Relaxed surfaces of Ba2Sr2Zr3O8Se2 (I4/mmm)

Miller indices refer to the conventional cell with roughly a = 4.2 Å, c = 33.0 Å. A slab's termination, or an adsorbate's site, needn't be the most stable one. Unless it was free, the lattice is the bulk crystal's, which may come from another functional.

A (001) slab (2 Ba, 8 O, 2 Se, 2 Sr and 3 Zr atoms), relaxed in r2SCAN:
17
Lattice="4.2239 0 0 0 4.2239 0 0 0 29.621" pbc="T T F"
Se 0 0 7.881
Sr 2.112 2.112 8.627
Zr 0 0 10.622
O 2.112 0 10.635
O 0 2.112 10.635
O 0 0 12.712
Ba 2.112 2.112 12.715
Zr 0 0 14.81
O 2.112 0 14.81
O 0 2.112 14.81
O 0 0 16.909
Ba 2.112 2.112 16.906
Zr 0 0 18.999
O 2.112 0 18.985
O 0 2.112 18.985
Sr 2.112 2.112 20.994
Se 0 0 21.74
